Relaxed structures from a DFT study of these cases:
- a 2-atom Ag cluster on Al(111)
- a single Ag adatom on Al(111)
- a 3-atom Ag cluster on Al(111)
- a 4-atom Ag cluster on Al(111)
- a 5-atom Ag cluster on Al(111)
- a 6-atom Ag cluster on Al(111)

They can include metastable forms and reference structures, such as a clean host or a free molecule. Learned potentials proposed many of the starting structures, and made any amorphous part.

A slab (AgAl64), relaxed in r2SCAN+rVV10 with the first 32 atoms held:
65
Lattice="11.284 0 0 5.642 9.7722 0 0 0 25.4" pbc="T T F"
Al 1.41 0.814 2
Al 4.232 0.814 2
Al 7.052 0.814 2
Al 9.874 0.814 2
Al 2.821 3.257 2
Al 5.642 3.257 2
Al 8.463 3.257 2
Al 11.284 3.257 2
Al 4.232 5.7 2
Al 7.052 5.7 2
Al 9.874 5.7 2
Al 12.694 5.7 2
Al 5.642 8.143 2
Al 8.463 8.143 2
Al 11.284 8.143 2
Al 14.105 8.143 2
Al 2.821 1.629 4.303
Al 5.642 1.629 4.303
Al 8.463 1.629 4.303
Al 11.284 1.629 4.303
Al 4.232 4.072 4.303
Al 7.052 4.072 4.303
Al 9.874 4.072 4.303
Al 12.694 4.072 4.303
Al 5.642 6.515 4.303
Al 8.463 6.515 4.303
Al 11.284 6.515 4.303
Al 14.105 6.515 4.303
Al 7.052 8.958 4.303
Al 9.874 8.958 4.303
Al 12.694 8.958 4.303
Al 15.516 8.958 4.303
Al 0.002 0.003 6.587
Al 2.825 0.003 6.584
Al 5.642 0.003 6.585
Al 8.466 0.002 6.587
Al 1.416 2.443 6.581
Al 4.234 2.442 6.585
Al 7.051 2.442 6.581
Al 9.876 2.456 6.622
Al 2.822 4.888 6.587
Al 5.645 4.888 6.587
Al 8.475 4.882 6.622
Al 11.277 4.882 6.622
Al 4.234 7.331 6.583
Al 7.056 7.33 6.587
Al 9.876 7.335 6.581
Al 12.696 7.33 6.587
Al 1.424 0.801 8.9
Al 4.235 0.816 8.901
Al 7.045 0.801 8.901
Al 9.877 0.809 8.914
Al 8.393 3.217 8.923
Al 11.361 3.218 8.924
Al 2.843 3.258 8.902
Al 5.626 3.258 8.901
Al 4.235 5.704 8.898
Al 7.05 5.706 8.914
Al 12.705 5.707 8.915
Al 9.878 5.787 8.923
Al 5.644 8.145 8.897
Al 14.11 8.145 8.898
Al 8.458 8.163 8.9
Al 11.296 8.162 8.902
Ag 9.875 4.073 10.857

A slab (AgAl64), relaxed in r2SCAN+rVV10 with the first 32 atoms held:
65
Lattice="11.284 0 0 5.642 9.7722 0 0 0 25.4" pbc="T T F"
Al 1.41 0.814 2
Al 4.232 0.814 2
Al 7.052 0.814 2
Al 9.874 0.814 2
Al 2.821 3.257 2
Al 5.642 3.257 2
Al 8.463 3.257 2
Al 11.284 3.257 2
Al 4.232 5.7 2
Al 7.052 5.7 2
Al 9.874 5.7 2
Al 12.694 5.7 2
Al 5.642 8.143 2
Al 8.463 8.143 2
Al 11.284 8.143 2
Al 14.105 8.143 2
Al 2.821 1.629 4.303
Al 5.642 1.629 4.303
Al 8.463 1.629 4.303
Al 11.284 1.629 4.303
Al 4.232 4.072 4.303
Al 7.052 4.072 4.303
Al 9.874 4.072 4.303
Al 12.694 4.072 4.303
Al 5.642 6.515 4.303
Al 8.463 6.515 4.303
Al 11.284 6.515 4.303
Al 14.105 6.515 4.303
Al 7.052 8.958 4.303
Al 9.874 8.958 4.303
Al 12.694 8.958 4.303
Al 15.516 8.958 4.303
Al 5.646 -0.001 6.591
Al 8.463 0.001 6.649
Al 1.411 2.444 6.587
Al 4.232 2.444 6.587
Al 7.057 2.442 6.591
Al 9.871 2.442 6.591
Al 2.821 4.887 6.587
Al 5.644 4.888 6.586
Al 8.464 4.889 6.591
Al 11.283 4.888 6.587
Al 7.055 7.329 6.591
Al 9.872 7.329 6.591
Al 12.695 7.334 6.591
Al 15.516 7.334 6.591
Al 8.464 9.771 6.587
Al 16.923 9.771 6.591
Al 1.429 0.818 8.903
Al 4.219 0.818 8.903
Al 6.994 0.851 8.924
Al 9.938 0.852 8.923
Al 2.824 3.259 8.9
Al 5.635 3.272 8.901
Al 8.465 3.277 8.912
Al 11.296 3.272 8.903
Al 4.24 5.688 8.901
Al 7.055 5.702 8.909
Al 9.873 5.702 8.911
Al 12.691 5.688 8.903
Al 5.659 8.136 8.912
Al 8.464 8.143 8.91
Al 11.27 8.136 8.912
Al 14.107 8.075 8.924
Ag 8.47 0.004 10.867

A slab (AgAl64), relaxed in RPBE with the first 32 atoms held:
65
Lattice="11.4993 0 0 5.7497 9.9587 0 0 0 25.8846" pbc="T T F"
Al 1.437 0.83 2.038
Al 4.313 0.83 2.038
Al 7.187 0.83 2.038
Al 10.062 0.83 2.038
Al 2.875 3.319 2.038
Al 5.75 3.319 2.038
Al 8.624 3.319 2.038
Al 11.499 3.319 2.038
Al 4.313 5.809 2.038
Al 7.187 5.809 2.038
Al 10.062 5.809 2.038
Al 12.936 5.809 2.038
Al 5.75 8.298 2.038
Al 8.625 8.298 2.038
Al 11.499 8.298 2.038
Al 14.374 8.298 2.038
Al 2.875 1.66 4.385
Al 5.75 1.66 4.385
Al 8.625 1.66 4.385
Al 11.499 1.66 4.385
Al 4.313 4.15 4.385
Al 7.187 4.15 4.385
Al 10.062 4.15 4.385
Al 12.936 4.15 4.385
Al 5.75 6.639 4.385
Al 8.625 6.639 4.385
Al 11.499 6.639 4.385
Al 14.374 6.639 4.385
Al 7.187 9.129 4.385
Al 10.062 9.129 4.385
Al 12.936 9.129 4.385
Al 15.812 9.129 4.385
Al 2.875 0 6.684
Al 5.749 0 6.684
Al 8.626 0.005 6.688
Al 11.497 0.005 6.689
Al 4.312 2.49 6.684
Al 7.191 2.492 6.69
Al 10.062 2.507 6.746
Al 12.932 2.492 6.69
Al 5.754 4.979 6.689
Al 8.639 4.971 6.746
Al 11.484 4.971 6.746
Al 14.369 4.979 6.689
Al 4.312 7.469 6.681
Al 7.19 7.465 6.689
Al 10.062 7.464 6.69
Al 12.934 7.465 6.689
Al 1.447 0.814 9.036
Al 4.312 0.83 9.029
Al 7.177 0.814 9.036
Al 2.893 3.319 9.036
Al 5.73 3.319 9.036
Al 4.312 5.809 9.026
Al 5.749 8.299 9.026
Al 8.615 8.315 9.036
Al 11.508 8.315 9.036
Al 14.374 8.299 9.026
Al 10.062 0.825 9.056
Al 8.547 3.275 9.106
Al 11.576 3.275 9.107
Al 7.182 5.812 9.056
Al 12.941 5.812 9.056
Al 10.062 5.898 9.107
Ag 10.061 4.149 11.108

A slab (AgAl64), relaxed in PBEsol with the first 32 atoms held:
65
Lattice="11.3542 0 0 5.6771 9.833 0 0 0 25.558" pbc="T T F"
Al 1.419 0.819 2.012
Al 4.258 0.819 2.012
Al 7.096 0.819 2.012
Al 9.935 0.819 2.012
Al 2.838 3.277 2.012
Al 5.677 3.277 2.012
Al 8.516 3.277 2.012
Al 11.354 3.277 2.012
Al 4.258 5.735 2.012
Al 7.096 5.735 2.012
Al 9.935 5.735 2.012
Al 12.773 5.735 2.012
Al 5.677 8.194 2.012
Al 8.516 8.194 2.012
Al 11.354 8.194 2.012
Al 14.193 8.194 2.012
Al 2.838 1.639 4.33
Al 5.677 1.639 4.33
Al 8.516 1.639 4.33
Al 11.354 1.639 4.33
Al 4.258 4.097 4.33
Al 7.096 4.097 4.33
Al 9.935 4.097 4.33
Al 12.773 4.097 4.33
Al 5.677 6.556 4.33
Al 8.516 6.556 4.33
Al 11.354 6.556 4.33
Al 14.193 6.556 4.33
Al 7.096 9.014 4.33
Al 9.935 9.014 4.33
Al 12.773 9.014 4.33
Al 15.613 9.014 4.33
Al 2.839 0 6.611
Al 5.676 0 6.611
Al 8.517 0.003 6.616
Al 11.352 0.003 6.617
Al 1.42 2.458 6.612
Al 4.258 2.458 6.611
Al 7.095 2.458 6.612
Al 5.68 4.917 6.617
Al 14.189 4.917 6.616
Al 4.258 7.375 6.609
Al 7.098 7.372 6.617
Al 9.935 7.376 6.612
Al 12.772 7.372 6.616
Al 9.935 2.472 6.662
Al 8.527 4.91 6.662
Al 11.342 4.91 6.663
Al 1.43 0.802 8.938
Al 4.257 0.819 8.932
Al 7.085 0.802 8.937
Al 2.859 3.277 8.938
Al 5.656 3.277 8.938
Al 4.258 5.737 8.931
Al 5.676 8.194 8.931
Al 8.506 8.212 8.938
Al 11.364 8.213 8.938
Al 14.193 8.194 8.931
Al 9.935 0.817 8.962
Al 8.431 3.229 8.98
Al 11.438 3.23 8.981
Al 7.094 5.737 8.962
Al 12.776 5.737 8.962
Al 9.935 5.833 8.98
Ag 9.934 4.097 10.861

A slab (Ag2Al64), relaxed in r2SCAN+rVV10 with the first 32 atoms held:
66
Lattice="11.284 0 0 5.642 9.7722 0 0 0 25.4" pbc="T T F"
Al 1.41 0.814 2
Al 4.232 0.814 2
Al 7.052 0.814 2
Al 9.874 0.814 2
Al 2.821 3.257 2
Al 5.642 3.257 2
Al 8.463 3.257 2
Al 11.284 3.257 2
Al 4.232 5.7 2
Al 7.052 5.7 2
Al 9.874 5.7 2
Al 12.694 5.7 2
Al 5.642 8.143 2
Al 8.463 8.143 2
Al 11.284 8.143 2
Al 14.105 8.143 2
Al 2.821 1.629 4.303
Al 5.642 1.629 4.303
Al 8.463 1.629 4.303
Al 11.284 1.629 4.303
Al 4.232 4.072 4.303
Al 7.052 4.072 4.303
Al 9.874 4.072 4.303
Al 12.694 4.072 4.303
Al 5.642 6.515 4.303
Al 8.463 6.515 4.303
Al 11.284 6.515 4.303
Al 14.105 6.515 4.303
Al 7.052 8.958 4.303
Al 9.874 8.958 4.303
Al 12.694 8.958 4.303
Al 15.516 8.958 4.303
Al 2.826 0 6.58
Al 5.641 0 6.58
Al 8.465 0.01 6.572
Al 11.288 0.01 6.573
Al 4.234 2.438 6.578
Al 7.06 2.445 6.579
Al 12.692 2.445 6.579
Al 9.876 2.452 6.583
Al 5.657 4.888 6.591
Al 8.473 4.885 6.586
Al 11.278 4.884 6.586
Al 14.095 4.887 6.59
Al 4.234 7.321 6.623
Al 7.054 7.325 6.616
Al 9.876 7.332 6.584
Al 12.698 7.325 6.615
Al 1.424 0.83 8.887
Al 4.235 0.811 8.894
Al 7.047 0.83 8.886
Al 9.877 0.848 8.889
Al 2.814 3.23 8.891
Al 5.657 3.23 8.89
Al 8.476 3.248 8.9
Al 11.278 3.248 8.9
Al 4.234 5.607 8.863
Al 7.129 5.667 8.932
Al 9.877 5.705 8.904
Al 12.626 5.665 8.931
Al 5.659 8.226 8.898
Al 8.475 8.153 8.91
Al 11.281 8.152 8.91
Al 14.098 8.226 8.898
Ag 5.618 6.545 10.879
Ag 14.132 6.544 10.879

A slab (Ag2Al64), relaxed in r2SCAN+rVV10 with the first 32 atoms held:
66
Lattice="11.284 0 0 5.642 9.7722 0 0 0 25.4" pbc="T T F"
Al 1.41 0.814 2
Al 4.232 0.814 2
Al 7.052 0.814 2
Al 9.874 0.814 2
Al 2.821 3.257 2
Al 5.642 3.257 2
Al 8.463 3.257 2
Al 11.284 3.257 2
Al 4.232 5.7 2
Al 7.052 5.7 2
Al 9.874 5.7 2
Al 12.694 5.7 2
Al 5.642 8.143 2
Al 8.463 8.143 2
Al 11.284 8.143 2
Al 14.105 8.143 2
Al 2.821 1.629 4.303
Al 5.642 1.629 4.303
Al 8.463 1.629 4.303
Al 11.284 1.629 4.303
Al 4.232 4.072 4.303
Al 7.052 4.072 4.303
Al 9.874 4.072 4.303
Al 12.694 4.072 4.303
Al 5.642 6.515 4.303
Al 8.463 6.515 4.303
Al 11.284 6.515 4.303
Al 14.105 6.515 4.303
Al 7.052 8.958 4.303
Al 9.874 8.958 4.303
Al 12.694 8.958 4.303
Al 15.516 8.958 4.303
Al 2.815 0 6.615
Al 4.23 2.45 6.615
Al 7.053 2.447 6.588
Al 9.87 2.443 6.581
Al 12.694 2.444 6.577
Al 2.827 4.898 6.586
Al 5.639 4.891 6.598
Al 8.46 4.888 6.584
Al 11.282 4.89 6.58
Al 4.232 7.33 6.594
Al 7.048 7.331 6.598
Al 9.871 7.329 6.587
Al 12.702 7.329 6.583
Al 11.292 9.769 6.569
Al 14.11 9.768 6.584
Al 16.919 9.762 6.587
Al 1.329 0.842 8.89
Al 4.302 0.781 8.855
Al 7.087 0.809 8.893
Al 9.857 0.817 8.898
Al 2.761 3.321 8.891
Al 5.705 3.3 8.925
Al 8.478 3.265 8.898
Al 11.26 3.276 8.887
Al 4.232 5.725 8.922
Al 7.057 5.705 8.908
Al 9.878 5.692 8.894
Al 12.687 5.719 8.895
Al 5.624 8.137 8.924
Al 8.464 8.079 8.924
Al 11.31 8.125 8.892
Al 14.107 8.145 8.912
Ag 2.799 0.053 10.872
Ag 4.186 2.449 10.874

A slab (Ag2Al64), relaxed in r2SCAN+rVV10 with the first 32 atoms held:
66
Lattice="11.284 0 0 5.642 9.7722 0 0 0 25.4" pbc="T T F"
Al 1.41 0.814 2
Al 4.232 0.814 2
Al 7.052 0.814 2
Al 9.874 0.814 2
Al 2.821 3.257 2
Al 5.642 3.257 2
Al 8.463 3.257 2
Al 11.284 3.257 2
Al 4.232 5.7 2
Al 7.052 5.7 2
Al 9.874 5.7 2
Al 12.694 5.7 2
Al 5.642 8.143 2
Al 8.463 8.143 2
Al 11.284 8.143 2
Al 14.105 8.143 2
Al 2.821 1.629 4.303
Al 5.642 1.629 4.303
Al 8.463 1.629 4.303
Al 11.284 1.629 4.303
Al 4.232 4.072 4.303
Al 7.052 4.072 4.303
Al 9.874 4.072 4.303
Al 12.694 4.072 4.303
Al 5.642 6.515 4.303
Al 8.463 6.515 4.303
Al 11.284 6.515 4.303
Al 14.105 6.515 4.303
Al 7.052 8.958 4.303
Al 9.874 8.958 4.303
Al 12.694 8.958 4.303
Al 15.516 8.958 4.303
Al 1.413 2.445 6.592
Al 4.237 2.445 6.583
Al 7.048 2.445 6.583
Al 9.872 2.445 6.592
Al 2.825 4.89 6.583
Al 5.642 4.886 6.586
Al 8.46 4.89 6.583
Al 11.285 4.901 6.575
Al 4.23 7.325 6.583
Al 7.054 7.325 6.583
Al 9.876 7.331 6.586
Al 12.693 7.331 6.586
Al 5.642 9.77 6.592
Al 8.476 9.766 6.575
Al 11.284 9.77 6.586
Al 14.093 9.766 6.575
Al 1.474 0.779 8.88
Al 4.25 0.814 8.898
Al 7.037 0.814 8.898
Al 9.812 0.779 8.88
Al 2.834 3.265 8.898
Al 5.643 3.261 8.903
Al 8.452 3.265 8.897
Al 11.285 3.331 8.879
Al 4.235 5.7 8.903
Al 7.051 5.7 8.901
Al 9.867 5.717 8.897
Al 12.703 5.717 8.898
Al 5.643 8.13 8.897
Al 8.474 8.13 8.897
Al 11.285 8.144 8.909
Al 14.096 8.13 8.898
Ag 11.285 1.631 10.817
Ag 11.259 1.664 13.39

A slab (Ag2Al64), relaxed in r2SCAN+rVV10 with the first 32 atoms held:
66
Lattice="11.284 0 0 5.642 9.7722 0 0 0 25.4" pbc="T T F"
Al 1.41 0.814 2
Al 4.232 0.814 2
Al 7.052 0.814 2
Al 9.874 0.814 2
Al 2.821 3.257 2
Al 5.642 3.257 2
Al 8.463 3.257 2
Al 11.284 3.257 2
Al 4.232 5.7 2
Al 7.052 5.7 2
Al 9.874 5.7 2
Al 12.694 5.7 2
Al 5.642 8.143 2
Al 8.463 8.143 2
Al 11.284 8.143 2
Al 14.105 8.143 2
Al 2.821 1.629 4.303
Al 5.642 1.629 4.303
Al 8.463 1.629 4.303
Al 11.284 1.629 4.303
Al 4.232 4.072 4.303
Al 7.052 4.072 4.303
Al 9.874 4.072 4.303
Al 12.694 4.072 4.303
Al 5.642 6.515 4.303
Al 8.463 6.515 4.303
Al 11.284 6.515 4.303
Al 14.105 6.515 4.303
Al 7.052 8.958 4.303
Al 9.874 8.958 4.303
Al 12.694 8.958 4.303
Al 15.516 8.958 4.303
Al 5.642 0 6.583
Al 9.876 2.445 6.584
Al 12.693 2.445 6.584
Al 4.232 2.452 6.583
Al 7.052 2.453 6.582
Al 2.823 4.888 6.585
Al 5.642 4.893 6.588
Al 8.461 4.888 6.585
Al 11.284 4.884 6.584
Al 4.237 7.326 6.587
Al 7.047 7.326 6.588
Al 9.865 7.325 6.583
Al 12.703 7.326 6.582
Al 5.642 9.77 6.585
Al 8.455 9.768 6.583
Al 14.113 9.768 6.582
Al 1.395 0.818 8.899
Al 4.171 0.85 8.872
Al 9.891 0.818 8.899
Al 7.114 0.851 8.871
Al 2.811 3.271 8.898
Al 5.643 3.279 8.903
Al 8.475 3.272 8.899
Al 11.285 3.259 8.902
Al 4.234 5.702 8.908
Al 7.051 5.702 8.909
Al 9.868 5.686 8.899
Al 12.701 5.686 8.898
Al 5.642 8.142 8.909
Al 8.445 8.133 8.903
Al 11.284 8.075 8.872
Al 14.124 8.134 8.901
Ag 5.646 0.003 10.805
Ag 11.386 9.724 13.376

A slab (Ag2Al64), relaxed in RPBE with the first 32 atoms held:
66
Lattice="11.4993 0 0 5.7497 9.9587 0 0 0 25.8846" pbc="T T F"
Al 1.437 0.83 2.038
Al 4.313 0.83 2.038
Al 7.187 0.83 2.038
Al 10.062 0.83 2.038
Al 2.875 3.319 2.038
Al 5.75 3.319 2.038
Al 8.624 3.319 2.038
Al 11.499 3.319 2.038
Al 4.313 5.809 2.038
Al 7.187 5.809 2.038
Al 10.062 5.809 2.038
Al 12.936 5.809 2.038
Al 5.75 8.298 2.038
Al 8.625 8.298 2.038
Al 11.499 8.298 2.038
Al 14.374 8.298 2.038
Al 2.875 1.66 4.385
Al 5.75 1.66 4.385
Al 8.625 1.66 4.385
Al 11.499 1.66 4.385
Al 4.313 4.15 4.385
Al 7.187 4.15 4.385
Al 10.062 4.15 4.385
Al 12.936 4.15 4.385
Al 5.75 6.639 4.385
Al 8.625 6.639 4.385
Al 11.499 6.639 4.385
Al 14.374 6.639 4.385
Al 7.187 9.129 4.385
Al 10.062 9.129 4.385
Al 12.936 9.129 4.385
Al 15.812 9.129 4.385
Al -0.001 -0.001 6.682
Al 8.625 -0.001 6.681
Al 4.312 2.489 6.682
Al 7.189 2.491 6.68
Al 10.062 2.494 6.683
Al 12.935 2.491 6.68
Al 5.757 4.988 6.715
Al 8.625 4.982 6.693
Al 11.498 4.982 6.693
Al 14.366 4.988 6.715
Al 7.178 7.459 6.738
Al 10.062 7.471 6.685
Al 12.946 7.459 6.738
Al 8.625 9.954 6.68
Al 11.499 9.954 6.68
Al 4.312 7.455 6.759
Al 1.447 0.843 9.018
Al 4.312 0.826 9.02
Al 7.177 0.843 9.018
Al 10.062 0.861 9.026
Al 2.864 3.291 9.033
Al 5.76 3.291 9.033
Al 8.632 3.307 9.033
Al 11.491 3.307 9.033
Al 10.061 5.814 9.04
Al 8.631 8.304 9.047
Al 11.493 8.303 9.047
Al 4.311 5.71 9.067
Al 7.263 5.77 9.112
Al 12.86 5.769 9.111
Al 5.76 8.381 9.079
Al 14.364 8.381 9.079
Ag 5.75 6.671 11.133
Ag 14.369 6.672 11.133

A slab (Ag2Al64), relaxed in PBEsol with the first 32 atoms held:
66
Lattice="11.3542 0 0 5.6771 9.833 0 0 0 25.558" pbc="T T F"
Al 1.419 0.819 2.012
Al 4.258 0.819 2.012
Al 7.096 0.819 2.012
Al 9.935 0.819 2.012
Al 2.838 3.277 2.012
Al 5.677 3.277 2.012
Al 8.516 3.277 2.012
Al 11.354 3.277 2.012
Al 4.258 5.735 2.012
Al 7.096 5.735 2.012
Al 9.935 5.735 2.012
Al 12.773 5.735 2.012
Al 5.677 8.194 2.012
Al 8.516 8.194 2.012
Al 11.354 8.194 2.012
Al 14.193 8.194 2.012
Al 2.838 1.639 4.33
Al 5.677 1.639 4.33
Al 8.516 1.639 4.33
Al 11.354 1.639 4.33
Al 4.258 4.097 4.33
Al 7.096 4.097 4.33
Al 9.935 4.097 4.33
Al 12.773 4.097 4.33
Al 5.677 6.556 4.33
Al 8.516 6.556 4.33
Al 11.354 6.556 4.33
Al 14.193 6.556 4.33
Al 7.096 9.014 4.33
Al 9.935 9.014 4.33
Al 12.773 9.014 4.33
Al 15.613 9.014 4.33
Al 8.516 0.004 6.603
Al 11.354 0.004 6.603
Al 4.258 2.455 6.608
Al 7.099 2.459 6.607
Al 9.935 2.465 6.609
Al 12.77 2.459 6.607
Al 5.691 4.919 6.628
Al 8.52 4.918 6.618
Al 11.349 4.918 6.618
Al 14.178 4.919 6.627
Al 9.935 7.377 6.614
Al 8.517 9.828 6.608
Al 11.353 9.828 6.608
Al 4.258 7.365 6.668
Al 7.091 7.366 6.658
Al 12.778 7.366 6.658
Al 1.429 0.834 8.92
Al 4.258 0.813 8.924
Al 7.086 0.834 8.92
Al 9.935 0.854 8.925
Al 2.826 3.247 8.935
Al 5.689 3.247 8.935
Al 8.524 3.265 8.934
Al 11.345 3.265 8.934
Al 4.257 5.622 8.907
Al 9.934 5.741 8.943
Al 7.175 5.694 9
Al 12.693 5.694 8.999
Al 8.52 8.198 8.954
Al 11.35 8.198 8.954
Al 5.687 8.285 8.959
Al 14.184 8.284 8.959
Ag 5.634 6.577 10.89
Ag 14.232 6.576 10.891

A slab (Ag2Al64), relaxed in RPBE with the first 32 atoms held:
66
Lattice="11.4993 0 0 5.7497 9.9587 0 0 0 25.8846" pbc="T T F"
Al 1.437 0.83 2.038
Al 4.313 0.83 2.038
Al 7.187 0.83 2.038
Al 10.062 0.83 2.038
Al 2.875 3.319 2.038
Al 5.75 3.319 2.038
Al 8.624 3.319 2.038
Al 11.499 3.319 2.038
Al 4.313 5.809 2.038
Al 7.187 5.809 2.038
Al 10.062 5.809 2.038
Al 12.936 5.809 2.038
Al 5.75 8.298 2.038
Al 8.625 8.298 2.038
Al 11.499 8.298 2.038
Al 14.374 8.298 2.038
Al 2.875 1.66 4.385
Al 5.75 1.66 4.385
Al 8.625 1.66 4.385
Al 11.499 1.66 4.385
Al 4.313 4.15 4.385
Al 7.187 4.15 4.385
Al 10.062 4.15 4.385
Al 12.936 4.15 4.385
Al 5.75 6.639 4.385
Al 8.625 6.639 4.385
Al 11.499 6.639 4.385
Al 14.374 6.639 4.385
Al 7.187 9.129 4.385
Al 10.062 9.129 4.385
Al 12.936 9.129 4.385
Al 15.812 9.129 4.385
Al 11.5 0.004 6.712
Al 4.316 2.491 6.686
Al 7.184 2.491 6.686
Al 10.065 2.488 6.712
Al 12.934 2.488 6.712
Al 2.878 4.982 6.686
Al 5.75 4.98 6.687
Al 8.622 4.982 6.686
Al 11.499 4.989 6.683
Al 4.311 7.465 6.686
Al 7.188 7.465 6.686
Al 10.064 7.47 6.688
Al 12.935 7.47 6.688
Al 8.632 9.954 6.684
Al 11.499 9.957 6.688
Al 14.366 9.954 6.683
Al 4.33 0.829 9.035
Al 7.169 0.829 9.035
Al 2.887 3.327 9.037
Al 5.75 3.322 9.037
Al 8.612 3.327 9.036
Al 4.314 5.808 9.037
Al 7.185 5.808 9.037
Al 10.054 5.826 9.035
Al 12.945 5.825 9.035
Al 5.75 8.284 9.037
Al 8.634 8.284 9.035
Al 11.499 8.299 9.047
Al 14.364 8.284 9.035
Al 1.5 0.794 9.053
Al 9.999 0.793 9.053
Al 11.499 3.393 9.053
Ag 11.498 1.662 11.064
Ag 11.477 1.693 13.725

A slab (Ag2Al64), relaxed in PBEsol with the first 32 atoms held:
66
Lattice="11.3542 0 0 5.6771 9.833 0 0 0 25.558" pbc="T T F"
Al 1.419 0.819 2.012
Al 4.258 0.819 2.012
Al 7.096 0.819 2.012
Al 9.935 0.819 2.012
Al 2.838 3.277 2.012
Al 5.677 3.277 2.012
Al 8.516 3.277 2.012
Al 11.354 3.277 2.012
Al 4.258 5.735 2.012
Al 7.096 5.735 2.012
Al 9.935 5.735 2.012
Al 12.773 5.735 2.012
Al 5.677 8.194 2.012
Al 8.516 8.194 2.012
Al 11.354 8.194 2.012
Al 14.193 8.194 2.012
Al 2.838 1.639 4.33
Al 5.677 1.639 4.33
Al 8.516 1.639 4.33
Al 11.354 1.639 4.33
Al 4.258 4.097 4.33
Al 7.096 4.097 4.33
Al 9.935 4.097 4.33
Al 12.773 4.097 4.33
Al 5.677 6.556 4.33
Al 8.516 6.556 4.33
Al 11.354 6.556 4.33
Al 14.193 6.556 4.33
Al 7.096 9.014 4.33
Al 9.935 9.014 4.33
Al 12.773 9.014 4.33
Al 15.613 9.014 4.33
Al 0 0 6.628
Al 1.42 2.459 6.628
Al 4.262 2.46 6.611
Al 7.092 2.46 6.611
Al 9.935 2.458 6.628
Al 2.842 4.92 6.611
Al 5.677 4.917 6.613
Al 8.512 4.92 6.611
Al 11.354 4.93 6.604
Al 4.257 7.37 6.611
Al 7.097 7.37 6.611
Al 9.937 7.376 6.613
Al 12.772 7.376 6.613
Al 8.527 9.827 6.605
Al 11.354 9.831 6.613
Al 14.181 9.826 6.605
Al 1.489 0.779 8.929
Al 4.277 0.819 8.934
Al 7.077 0.818 8.934
Al 9.865 0.779 8.929
Al 2.849 3.284 8.939
Al 5.677 3.281 8.937
Al 8.506 3.284 8.938
Al 11.354 3.36 8.928
Al 4.261 5.734 8.937
Al 7.094 5.734 8.937
Al 9.926 5.754 8.934
Al 12.783 5.754 8.934
Al 5.677 8.183 8.939
Al 8.526 8.178 8.934
Al 11.354 8.194 8.945
Al 14.182 8.178 8.934
Ag 11.354 1.641 10.835
Ag 11.327 1.682 13.4

A slab (Ag3Al64), relaxed in r2SCAN+rVV10 with the first 32 atoms held:
67
Lattice="11.284 0 0 5.642 9.7722 0 0 0 25.4" pbc="T T F"
Al 1.41 0.814 2
Al 4.232 0.814 2
Al 7.052 0.814 2
Al 9.874 0.814 2
Al 2.821 3.257 2
Al 5.642 3.257 2
Al 8.463 3.257 2
Al 11.284 3.257 2
Al 4.232 5.7 2
Al 7.052 5.7 2
Al 9.874 5.7 2
Al 12.694 5.7 2
Al 5.642 8.143 2
Al 8.463 8.143 2
Al 11.284 8.143 2
Al 14.105 8.143 2
Al 2.821 1.629 4.303
Al 5.642 1.629 4.303
Al 8.463 1.629 4.303
Al 11.284 1.629 4.303
Al 4.232 4.072 4.303
Al 7.052 4.072 4.303
Al 9.874 4.072 4.303
Al 12.694 4.072 4.303
Al 5.642 6.515 4.303
Al 8.463 6.515 4.303
Al 11.284 6.515 4.303
Al 14.105 6.515 4.303
Al 7.052 8.958 4.303
Al 9.874 8.958 4.303
Al 12.694 8.958 4.303
Al 15.516 8.958 4.303
Al 0.003 0.002 6.622
Al 4.239 2.448 6.57
Al 7.05 2.447 6.57
Al 9.882 2.462 6.591
Al 12.692 2.462 6.592
Al 5.644 4.882 6.57
Al 8.47 4.89 6.575
Al 11.287 4.9 6.587
Al 14.103 4.89 6.575
Al 7.073 7.327 6.591
Al 9.887 7.325 6.587
Al 12.686 7.324 6.587
Al 15.5 7.326 6.591
Al 8.478 9.761 6.592
Al 11.286 9.769 6.575
Al 14.094 9.761 6.591
Al 4.264 0.826 8.887
Al 7.029 0.825 8.885
Al 1.507 0.871 8.853
Al 9.787 0.868 8.851
Al 2.847 3.281 8.887
Al 5.646 3.26 8.886
Al 8.447 3.28 8.885
Al 11.289 3.351 8.938
Al 4.228 5.676 8.885
Al 7.063 5.676 8.885
Al 9.878 5.703 8.899
Al 12.699 5.704 8.901
Al 5.645 8.042 8.851
Al 8.546 8.102 8.938
Al 11.289 8.146 8.901
Al 14.031 8.102 8.938
Ag 11.287 1.62 10.893
Ag 7.046 8.966 10.893
Ag 15.528 8.965 10.896
